Relaxed structures from a DFT study of gaseous SnF2(NH2); name: amidodifluorotin

They can include metastable forms and fragments. An ion may have rearranged or come apart. Learned potentials proposed many of the starting structures.

The neutral form of SnF2(NH2) (2 F, 2 H, 1 N and 1 Sn atoms, doublet), relaxed in ωB97X-D3(BJ):
6
pbc="F F F"
Sn 0.441 -0.295 -0.865
F 1.659 -1.555 -0.071
F 1.513 1.277 -1.146
N -0.809 0.209 0.66
H -1.341 -0.581 1.011
H -1.462 0.945 0.412

The anion of SnF2(NH2) (2 F, 2 H, 1 N and 1 Sn atoms, charge -1, singlet), relaxed in ωB97X-D3(BJ):
6
pbc="F F F"
Sn 0.436 0.1 -1.194
F 1.111 -1.696 -0.576
F 1.696 1.187 -0.035
N -1.133 0.034 0.209
H -1.277 0.949 0.628
H -0.833 -0.575 0.967
